Relaxed structures from a DFT study of these cases:
- a 2-atom In cluster on bare GaN(10-10)
- a single In adatom on bare GaN(10-10)
- a 3-atom In cluster on bare GaN(10-10)
- a 4-atom In cluster on bare GaN(10-10)

They can include metastable forms and reference structures, such as a clean host or a free molecule. Learned potentials proposed many of the starting structures, and made any amorphous part.

A slab (Ga48In4N48), relaxed in r2SCAN+rVV10 with the first 48 atoms held:
100
Lattice="10.8451 0 0 -4.9375 9.0948 0 0 0 27.6" pbc="T T F"
N 8.517 0.959 2
N 0.464 2.475 2
N 3.256 3.991 2
N 6.048 5.507 2
N -2.005 7.022 2
N 0.787 8.538 2
Ga 1.319 0.9 2.248
Ga 4.111 2.416 2.248
Ga 6.903 3.932 2.248
Ga -1.15 5.448 2.248
Ga 1.642 6.964 2.248
Ga 4.434 8.479 2.248
Ga 6.825 0.746 2.797
Ga -1.228 2.262 2.797
Ga 1.564 3.778 2.797
Ga 4.356 5.293 2.797
Ga -3.697 6.809 2.797
Ga -0.904 8.325 2.797
N 3.105 0.939 2.882
N 5.898 2.455 2.882
N -2.156 3.97 2.882
N 0.637 5.486 2.882
N 3.429 7.002 2.882
N -4.624 8.518 2.882
N 7.118 0.207 4.729
N -0.935 1.723 4.729
N 1.857 3.238 4.729
N 4.649 4.754 4.729
N -3.404 6.27 4.729
N -0.612 7.786 4.729
Ga -0.011 0.02 4.779
Ga 2.781 1.536 4.779
Ga 5.573 3.052 4.779
Ga -2.48 4.567 4.779
Ga 0.312 6.083 4.779
Ga 3.105 7.599 4.779
N 1.699 0.199 5.649
Ga 8.215 1.514 5.622
N 4.491 1.715 5.649
Ga 0.162 3.03 5.622
N 7.284 3.231 5.649
Ga 2.955 4.546 5.622
N -0.77 4.747 5.649
Ga 5.747 6.062 5.622
N 2.023 6.263 5.649
Ga -2.306 7.578 5.622
N 4.815 7.778 5.649
Ga 0.486 9.093 5.622
Ga 1.384 0.758 7.502
N 8.525 0.957 7.474
Ga 4.183 2.284 7.49
N 0.457 2.475 7.488
Ga 6.982 3.799 7.493
N 3.263 4 7.488
Ga -1.08 5.304 7.505
N 6.046 5.505 7.48
Ga 1.724 6.821 7.51
N -2.016 7.017 7.478
Ga 4.519 8.336 7.512
N 0.794 8.541 7.482
Ga 1.546 3.815 8.342
Ga -0.919 8.342 8.329
Ga 6.841 0.767 8.37
N 3.101 0.964 8.391
Ga 9.589 2.272 8.388
N 5.889 2.467 8.384
N 8.668 3.984 8.402
Ga 4.353 5.345 8.391
N 0.615 5.512 8.403
Ga 7.11 6.838 8.383
N 3.414 7.035 8.401
N -4.634 8.555 8.411
N 7.157 0.212 10.242
Ga 5.6 3.041 10.214
N -3.396 6.255 10.23
N -0.606 7.755 10.235
Ga 2.755 1.495 10.26
N 9.91 1.701 10.261
N 1.871 3.217 10.253
Ga -2.465 4.554 10.283
N 4.669 4.731 10.259
Ga 0.324 6.04 10.333
Ga 3.158 7.574 10.335
Ga 5.903 9.072 10.353
Ga 5.403 0.063 10.854
Ga 0.075 3.166 10.879
Ga 2.886 4.705 10.879
Ga -2.397 7.709 10.864
N 4.496 1.692 11.102
N 7.26 3.241 11.141
N -0.789 4.742 11.144
N 2.017 6.277 11.12
N 4.831 7.764 11.128
N 1.717 0.212 11.156
Ga 8.236 1.548 11.233
Ga 5.735 6.156 11.247
In 6.437 4.277 13.017
In 4.321 1.902 13.281
In 7.293 1.242 13.672
In 5.549 2.553 15.769

A slab (Ga48In4N48), relaxed in r2SCAN+rVV10 with the first 48 atoms held:
100
Lattice="10.8451 0 0 -4.9375 9.0948 0 0 0 27.6" pbc="T T F"
N 8.517 0.959 2
N 0.464 2.475 2
N 3.256 3.991 2
N 6.048 5.507 2
N -2.005 7.022 2
N 0.787 8.538 2
Ga 1.319 0.9 2.248
Ga 4.111 2.416 2.248
Ga 6.903 3.932 2.248
Ga -1.15 5.448 2.248
Ga 1.642 6.964 2.248
Ga 4.434 8.479 2.248
Ga 6.825 0.746 2.797
Ga -1.228 2.262 2.797
Ga 1.564 3.778 2.797
Ga 4.356 5.293 2.797
Ga -3.697 6.809 2.797
Ga -0.904 8.325 2.797
N 3.105 0.939 2.882
N 5.898 2.455 2.882
N -2.156 3.97 2.882
N 0.637 5.486 2.882
N 3.429 7.002 2.882
N -4.624 8.518 2.882
N 7.118 0.207 4.729
N -0.935 1.723 4.729
N 1.857 3.238 4.729
N 4.649 4.754 4.729
N -3.404 6.27 4.729
N -0.612 7.786 4.729
Ga -0.011 0.02 4.779
Ga 2.781 1.536 4.779
Ga 5.573 3.052 4.779
Ga -2.48 4.567 4.779
Ga 0.312 6.083 4.779
Ga 3.105 7.599 4.779
N 1.699 0.199 5.649
Ga 8.215 1.514 5.622
N 4.491 1.715 5.649
Ga 0.162 3.03 5.622
N 7.284 3.231 5.649
Ga 2.955 4.546 5.622
N -0.77 4.747 5.649
Ga 5.747 6.062 5.622
N 2.023 6.263 5.649
Ga -2.306 7.578 5.622
N 4.815 7.778 5.649
Ga 0.486 9.093 5.622
Ga 1.38 0.757 7.488
N 8.524 0.968 7.486
Ga 4.181 2.287 7.478
N 0.458 2.474 7.48
Ga 6.99 3.803 7.488
N 3.252 3.998 7.49
Ga -1.083 5.308 7.513
N 6.052 5.511 7.481
Ga 1.724 6.812 7.514
N -2.017 7.021 7.486
Ga 4.515 8.346 7.513
N 0.793 8.528 7.473
Ga 6.815 0.743 8.362
N 3.096 0.942 8.35
Ga -1.233 2.301 8.392
N 5.9 2.464 8.351
Ga 1.523 3.812 8.371
N 8.658 3.996 8.427
Ga 4.35 5.347 8.372
N 0.61 5.515 8.405
Ga 7.119 6.835 8.392
N 3.419 7.04 8.405
Ga -0.897 8.332 8.362
N -4.629 8.558 8.426
N 7.125 0.176 10.244
Ga 2.807 1.522 10.168
Ga 5.571 3.023 10.168
N 1.844 3.201 10.235
N 4.688 4.745 10.236
N -0.59 7.763 10.244
N -0.937 1.724 10.27
Ga -2.445 4.569 10.329
Ga 0.317 6.019 10.346
N -3.404 6.272 10.27
Ga 3.155 7.561 10.346
Ga 5.876 9.087 10.329
Ga 2.889 4.666 10.843
Ga 8.138 1.619 10.891
Ga -2.352 7.699 10.891
N 4.499 1.7 10.987
Ga 5.419 0.007 11.131
N 2.034 6.242 11.104
N 1.728 0.237 11.178
Ga 0.096 3.115 11.228
N 7.236 3.228 11.178
N -0.789 4.743 11.163
Ga 5.712 6.164 11.227
N 4.829 7.792 11.163
In 1.634 1.679 12.964
In 6.076 4.093 12.966
In 4.689 1.348 13.285
In 3.6 3.347 15.163

A slab (Ga48In4N48), relaxed in r2SCAN+rVV10 with the first 48 atoms held:
100
Lattice="10.8451 0 0 -4.9375 9.0948 0 0 0 27.6" pbc="T T F"
N 8.517 0.959 2
N 0.464 2.475 2
N 3.256 3.991 2
N 6.048 5.507 2
N -2.005 7.022 2
N 0.787 8.538 2
Ga 1.319 0.9 2.248
Ga 4.111 2.416 2.248
Ga 6.903 3.932 2.248
Ga -1.15 5.448 2.248
Ga 1.642 6.964 2.248
Ga 4.434 8.479 2.248
Ga 6.825 0.746 2.797
Ga -1.228 2.262 2.797
Ga 1.564 3.778 2.797
Ga 4.356 5.293 2.797
Ga -3.697 6.809 2.797
Ga -0.904 8.325 2.797
N 3.105 0.939 2.882
N 5.898 2.455 2.882
N -2.156 3.97 2.882
N 0.637 5.486 2.882
N 3.429 7.002 2.882
N -4.624 8.518 2.882
N 7.118 0.207 4.729
N -0.935 1.723 4.729
N 1.857 3.238 4.729
N 4.649 4.754 4.729
N -3.404 6.27 4.729
N -0.612 7.786 4.729
Ga -0.011 0.02 4.779
Ga 2.781 1.536 4.779
Ga 5.573 3.052 4.779
Ga -2.48 4.567 4.779
Ga 0.312 6.083 4.779
Ga 3.105 7.599 4.779
N 1.699 0.199 5.649
Ga 8.215 1.514 5.622
N 4.491 1.715 5.649
Ga 0.162 3.03 5.622
N 7.284 3.231 5.649
Ga 2.955 4.546 5.622
N -0.77 4.747 5.649
Ga 5.747 6.062 5.622
N 2.023 6.263 5.649
Ga -2.306 7.578 5.622
N 4.815 7.778 5.649
Ga 0.486 9.093 5.622
Ga 1.407 0.754 7.512
N 8.516 0.961 7.475
Ga 4.18 2.285 7.499
N 0.476 2.473 7.475
Ga 6.976 3.798 7.484
N 3.252 3.998 7.49
Ga -1.078 5.319 7.499
N 6.049 5.505 7.473
Ga 1.717 6.81 7.513
N -2.009 7.03 7.49
Ga 4.511 8.339 7.506
N 0.782 8.527 7.476
Ga 6.806 0.751 8.348
Ga -1.222 2.281 8.348
N 3.11 0.974 8.422
N 5.897 2.475 8.388
Ga 1.54 3.799 8.378
N 8.673 3.982 8.389
Ga 4.352 5.343 8.376
N 0.605 5.502 8.422
Ga 7.11 6.84 8.376
N 3.409 7.031 8.394
Ga -0.909 8.357 8.378
N -4.638 8.55 8.394
N 7.124 0.176 10.213
N -0.911 1.701 10.213
Ga 5.567 3.049 10.225
Ga -2.473 4.572 10.227
N 4.671 4.75 10.232
N 7.433 6.249 10.232
Ga 2.804 1.505 10.332
N 1.861 3.209 10.271
Ga 0.325 6.046 10.333
Ga 3.149 7.556 10.326
N -0.589 7.766 10.271
Ga 5.909 9.054 10.325
Ga 8.172 1.596 10.848
Ga 2.894 4.687 10.868
Ga -2.392 7.705 10.868
Ga 5.419 0.019 11.107
N 1.708 0.2 11.126
N 4.53 1.74 11.139
Ga 0.149 3.044 11.109
N -0.811 4.727 11.142
N 2.017 6.255 11.126
N 4.814 7.78 11.128
N 7.289 3.219 11.178
Ga 5.697 6.154 11.252
In 6.607 4.489 13.11
In 5.51 1.646 13.229
In -1.257 3.848 13.233
In 7.452 2.925 15.535

A slab (Ga48In4N48), relaxed in PBEsol with the first 48 atoms held:
100
Lattice="10.8451 0 0 -4.9375 9.0948 0 0 0 27.6" pbc="T T F"
N 8.517 0.959 2
N 0.464 2.475 2
N 3.256 3.991 2
N 6.048 5.507 2
N -2.005 7.022 2
N 0.787 8.538 2
Ga 1.319 0.9 2.248
Ga 4.111 2.416 2.248
Ga 6.903 3.932 2.248
Ga -1.15 5.448 2.248
Ga 1.642 6.964 2.248
Ga 4.434 8.479 2.248
Ga 6.825 0.746 2.797
Ga -1.228 2.262 2.797
Ga 1.564 3.778 2.797
Ga 4.356 5.293 2.797
Ga -3.697 6.809 2.797
Ga -0.904 8.325 2.797
N 3.105 0.939 2.882
N 5.898 2.455 2.882
N -2.156 3.97 2.882
N 0.637 5.486 2.882
N 3.429 7.002 2.882
N -4.624 8.518 2.882
N 7.118 0.207 4.729
N -0.935 1.723 4.729
N 1.857 3.238 4.729
N 4.649 4.754 4.729
N -3.404 6.27 4.729
N -0.612 7.786 4.729
Ga -0.011 0.02 4.779
Ga 2.781 1.536 4.779
Ga 5.573 3.052 4.779
Ga -2.48 4.567 4.779
Ga 0.312 6.083 4.779
Ga 3.105 7.599 4.779
N 1.699 0.199 5.649
Ga 8.215 1.514 5.622
N 4.491 1.715 5.649
Ga 0.162 3.03 5.622
N 7.284 3.231 5.649
Ga 2.955 4.546 5.622
N -0.77 4.747 5.649
Ga 5.747 6.062 5.622
N 2.023 6.263 5.649
Ga -2.306 7.578 5.622
N 4.815 7.778 5.649
Ga 0.486 9.093 5.622
Ga 1.388 0.767 7.499
N 8.525 0.97 7.482
Ga 4.19 2.265 7.519
N 0.445 2.469 7.477
Ga 6.991 3.788 7.518
N 3.248 3.981 7.483
Ga -1.082 5.304 7.501
N 6.062 5.511 7.482
Ga 1.709 6.837 7.491
N -1.998 7.024 7.48
Ga 4.508 8.353 7.494
N 0.78 8.547 7.493
Ga 4.354 5.302 8.333
Ga 6.827 0.794 8.384
N 3.071 0.96 8.425
Ga 9.597 2.295 8.435
N 5.883 2.49 8.414
Ga 1.53 3.772 8.371
N -2.159 4.013 8.43
N 0.632 5.504 8.395
Ga -3.684 6.834 8.387
N 3.42 7.012 8.392
Ga -0.936 8.351 8.393
N 6.208 8.534 8.401
Ga -0.007 0.033 10.242
N 7.137 0.201 10.238
N 1.839 3.217 10.244
Ga 0.316 6.046 10.234
Ga 3.106 7.599 10.237
Ga 2.784 1.502 10.33
N -0.927 1.741 10.268
Ga 8.378 4.502 10.347
N 4.677 4.721 10.251
N -3.38 6.259 10.255
N -0.63 7.757 10.274
Ga 5.644 2.993 10.359
Ga 2.897 4.633 10.831
Ga 5.352 0.141 10.877
Ga 5.7 6.178 10.865
N 4.476 1.715 11.143
N 4.803 7.774 11.132
N 1.653 0.208 11.215
N 7.306 3.22 11.187
N -0.75 4.783 11.221
N 2.038 6.255 11.151
Ga 8.204 1.571 11.284
Ga 0.145 3.08 11.285
Ga -2.38 7.625 11.269
In -0.925 6.2 12.984
In 0.632 1.126 13.084
In 4.104 8.738 13.148
In 1.905 6.878 13.362

A slab (Ga48In4N48), relaxed in rev-vdW-DF2 with the first 48 atoms held:
100
Lattice="10.8451 0 0 -4.9375 9.0948 0 0 0 27.6" pbc="T T F"
N 8.517 0.959 2
N 0.464 2.475 2
N 3.256 3.991 2
N 6.048 5.507 2
N -2.005 7.022 2
N 0.787 8.538 2
Ga 1.319 0.9 2.248
Ga 4.111 2.416 2.248
Ga 6.903 3.932 2.248
Ga -1.15 5.448 2.248
Ga 1.642 6.964 2.248
Ga 4.434 8.479 2.248
Ga 6.825 0.746 2.797
Ga -1.228 2.262 2.797
Ga 1.564 3.778 2.797
Ga 4.356 5.293 2.797
Ga -3.697 6.809 2.797
Ga -0.904 8.325 2.797
N 3.105 0.939 2.882
N 5.898 2.455 2.882
N -2.156 3.97 2.882
N 0.637 5.486 2.882
N 3.429 7.002 2.882
N -4.624 8.518 2.882
N 7.118 0.207 4.729
N -0.935 1.723 4.729
N 1.857 3.238 4.729
N 4.649 4.754 4.729
N -3.404 6.27 4.729
N -0.612 7.786 4.729
Ga -0.011 0.02 4.779
Ga 2.781 1.536 4.779
Ga 5.573 3.052 4.779
Ga -2.48 4.567 4.779
Ga 0.312 6.083 4.779
Ga 3.105 7.599 4.779
N 1.699 0.199 5.649
Ga 8.215 1.514 5.622
N 4.491 1.715 5.649
Ga 0.162 3.03 5.622
N 7.284 3.231 5.649
Ga 2.955 4.546 5.622
N -0.77 4.747 5.649
Ga 5.747 6.062 5.622
N 2.023 6.263 5.649
Ga -2.306 7.578 5.622
N 4.815 7.778 5.649
Ga 0.486 9.093 5.622
Ga 1.39 0.762 7.517
N 8.524 0.968 7.498
Ga 4.193 2.262 7.537
N 0.445 2.469 7.493
Ga 6.992 3.784 7.536
N 3.248 3.982 7.498
Ga -1.078 5.3 7.52
N 6.061 5.511 7.496
Ga 1.713 6.833 7.512
N -1.998 7.024 7.495
Ga 4.51 8.347 7.515
N 0.782 8.548 7.509
Ga 6.831 0.787 8.421
Ga 1.533 3.77 8.403
Ga 4.356 5.299 8.368
N 0.632 5.505 8.437
Ga -3.683 6.83 8.419
N 3.419 7.013 8.438
Ga -0.931 8.345 8.425
N 6.207 8.534 8.441
N 3.074 0.959 8.457
Ga 9.6 2.287 8.469
N 5.883 2.488 8.454
N -2.159 4.01 8.463
Ga -0.003 0.024 10.301
N 7.143 0.202 10.299
N -0.93 1.736 10.321
N 1.837 3.214 10.287
N 4.674 4.722 10.296
Ga 0.317 6.041 10.296
N -3.377 6.26 10.298
Ga 3.11 7.589 10.303
N -0.629 7.758 10.322
Ga 2.787 1.496 10.373
Ga 5.643 2.994 10.412
Ga 8.379 4.5 10.389
Ga 2.898 4.62 10.918
Ga 5.354 0.137 10.954
Ga 5.709 6.166 10.955
N 4.473 1.72 11.219
N 2.033 6.254 11.241
N 4.807 7.772 11.219
N 1.659 0.206 11.278
Ga 0.147 3.068 11.35
N 7.301 3.233 11.267
N -0.753 4.774 11.283
Ga -2.37 7.615 11.338
Ga 8.204 1.576 11.355
In -0.976 6.122 13.119
In 0.731 1.129 13.21
In 4.127 8.736 13.273
In 1.927 6.776 13.517

A slab (Ga48In4N48), relaxed in PBEsol with the first 48 atoms held:
100
Lattice="10.8451 0 0 -4.9375 9.0948 0 0 0 27.6" pbc="T T F"
N 8.517 0.959 2
N 0.464 2.475 2
N 3.256 3.991 2
N 6.048 5.507 2
N -2.005 7.022 2
N 0.787 8.538 2
Ga 1.319 0.9 2.248
Ga 4.111 2.416 2.248
Ga 6.903 3.932 2.248
Ga -1.15 5.448 2.248
Ga 1.642 6.964 2.248
Ga 4.434 8.479 2.248
Ga 6.825 0.746 2.797
Ga -1.228 2.262 2.797
Ga 1.564 3.778 2.797
Ga 4.356 5.293 2.797
Ga -3.697 6.809 2.797
Ga -0.904 8.325 2.797
N 3.105 0.939 2.882
N 5.898 2.455 2.882
N -2.156 3.97 2.882
N 0.637 5.486 2.882
N 3.429 7.002 2.882
N -4.624 8.518 2.882
N 7.118 0.207 4.729
N -0.935 1.723 4.729
N 1.857 3.238 4.729
N 4.649 4.754 4.729
N -3.404 6.27 4.729
N -0.612 7.786 4.729
Ga -0.011 0.02 4.779
Ga 2.781 1.536 4.779
Ga 5.573 3.052 4.779
Ga -2.48 4.567 4.779
Ga 0.312 6.083 4.779
Ga 3.105 7.599 4.779
N 1.699 0.199 5.649
Ga 8.215 1.514 5.622
N 4.491 1.715 5.649
Ga 0.162 3.03 5.622
N 7.284 3.231 5.649
Ga 2.955 4.546 5.622
N -0.77 4.747 5.649
Ga 5.747 6.062 5.622
N 2.023 6.263 5.649
Ga -2.306 7.578 5.622
N 4.815 7.778 5.649
Ga 0.486 9.093 5.622
Ga 1.379 0.757 7.492
N 8.525 0.969 7.49
Ga 4.181 2.287 7.483
N 0.457 2.475 7.485
Ga 6.99 3.804 7.493
N 3.252 3.998 7.492
Ga -1.084 5.307 7.517
N 6.052 5.512 7.485
Ga 1.724 6.812 7.517
N -2.018 7.021 7.49
Ga 4.516 8.347 7.517
N 0.792 8.529 7.477
Ga 6.817 0.743 8.369
N 3.096 0.942 8.359
Ga -1.234 2.3 8.402
N 5.9 2.464 8.359
Ga 1.524 3.812 8.377
N 8.658 3.997 8.439
Ga 4.349 5.346 8.377
N 0.609 5.516 8.412
Ga 7.119 6.835 8.402
N 3.418 7.041 8.412
Ga -0.898 8.331 8.369
N -4.629 8.559 8.439
Ga 2.804 1.522 10.18
Ga 5.572 3.026 10.18
N 1.843 3.202 10.242
N 4.687 4.746 10.242
N 7.127 0.174 10.255
N -0.936 1.725 10.285
Ga -2.445 4.57 10.345
N -3.405 6.272 10.285
N -0.59 7.76 10.255
Ga 5.875 9.087 10.345
Ga 0.317 6.016 10.354
Ga 3.158 7.559 10.354
Ga 8.134 1.624 10.902
Ga 2.888 4.668 10.857
Ga -2.354 7.705 10.902
N 4.5 1.699 10.997
Ga 5.419 0.007 11.135
N 2.031 6.248 11.122
N 1.724 0.243 11.201
Ga 0.099 3.117 11.236
N 7.233 3.234 11.201
N -0.789 4.747 11.189
Ga 5.708 6.163 11.235
N 4.825 7.795 11.189
In 1.659 1.715 12.977
In 6.033 4.091 12.977
In 4.694 1.341 13.299
In 3.637 3.283 15.223

A slab (Ga48In4N48), relaxed in rev-vdW-DF2 with the first 48 atoms held:
100
Lattice="10.8451 0 0 -4.9375 9.0948 0 0 0 27.6" pbc="T T F"
N 8.517 0.959 2
N 0.464 2.475 2
N 3.256 3.991 2
N 6.048 5.507 2
N -2.005 7.022 2
N 0.787 8.538 2
Ga 1.319 0.9 2.248
Ga 4.111 2.416 2.248
Ga 6.903 3.932 2.248
Ga -1.15 5.448 2.248
Ga 1.642 6.964 2.248
Ga 4.434 8.479 2.248
Ga 6.825 0.746 2.797
Ga -1.228 2.262 2.797
Ga 1.564 3.778 2.797
Ga 4.356 5.293 2.797
Ga -3.697 6.809 2.797
Ga -0.904 8.325 2.797
N 3.105 0.939 2.882
N 5.898 2.455 2.882
N -2.156 3.97 2.882
N 0.637 5.486 2.882
N 3.429 7.002 2.882
N -4.624 8.518 2.882
N 7.118 0.207 4.729
N -0.935 1.723 4.729
N 1.857 3.238 4.729
N 4.649 4.754 4.729
N -3.404 6.27 4.729
N -0.612 7.786 4.729
Ga -0.011 0.02 4.779
Ga 2.781 1.536 4.779
Ga 5.573 3.052 4.779
Ga -2.48 4.567 4.779
Ga 0.312 6.083 4.779
Ga 3.105 7.599 4.779
N 1.699 0.199 5.649
Ga 8.215 1.514 5.622
N 4.491 1.715 5.649
Ga 0.162 3.03 5.622
N 7.284 3.231 5.649
Ga 2.955 4.546 5.622
N -0.77 4.747 5.649
Ga 5.747 6.062 5.622
N 2.023 6.263 5.649
Ga -2.306 7.578 5.622
N 4.815 7.778 5.649
Ga 0.486 9.093 5.622
Ga 1.384 0.753 7.513
N 8.523 0.969 7.504
Ga 4.183 2.283 7.503
N 0.458 2.474 7.498
Ga 6.991 3.797 7.513
N 3.252 3.999 7.508
Ga -1.08 5.305 7.534
N 6.052 5.511 7.498
Ga 1.726 6.809 7.536
N -2.017 7.023 7.504
Ga 4.516 8.343 7.534
N 0.792 8.53 7.49
Ga 6.817 0.741 8.403
N 3.097 0.945 8.404
Ga -1.231 2.295 8.432
N 5.896 2.465 8.404
Ga 1.528 3.805 8.412
Ga 4.353 5.339 8.412
Ga 7.123 6.83 8.432
Ga -0.896 8.329 8.403
N 8.66 3.997 8.472
N 0.611 5.514 8.451
N 3.419 7.039 8.451
N -4.63 8.557 8.472
Ga 2.81 1.515 10.245
Ga 5.575 3.017 10.245
N 7.121 0.171 10.298
N -0.928 1.725 10.326
N 1.839 3.198 10.293
N 4.693 4.747 10.293
N 7.435 6.265 10.327
N -0.584 7.763 10.298
Ga -2.446 4.561 10.391
Ga 0.32 6.016 10.407
Ga 3.158 7.556 10.407
Ga 5.884 9.083 10.391
Ga 2.892 4.661 10.928
Ga 8.147 1.603 10.981
Ga -2.344 7.683 10.981
N 4.496 1.706 11.103
N 2.031 6.247 11.205
Ga 0.486 9.093 11.219
N 1.73 0.229 11.271
Ga 0.096 3.116 11.312
N 7.242 3.221 11.271
N -0.798 4.759 11.265
Ga 5.711 6.165 11.312
N 4.821 7.809 11.266
In 1.622 1.665 13.099
In 6.097 4.095 13.099
In 4.713 1.306 13.433
In 3.625 3.305 15.38
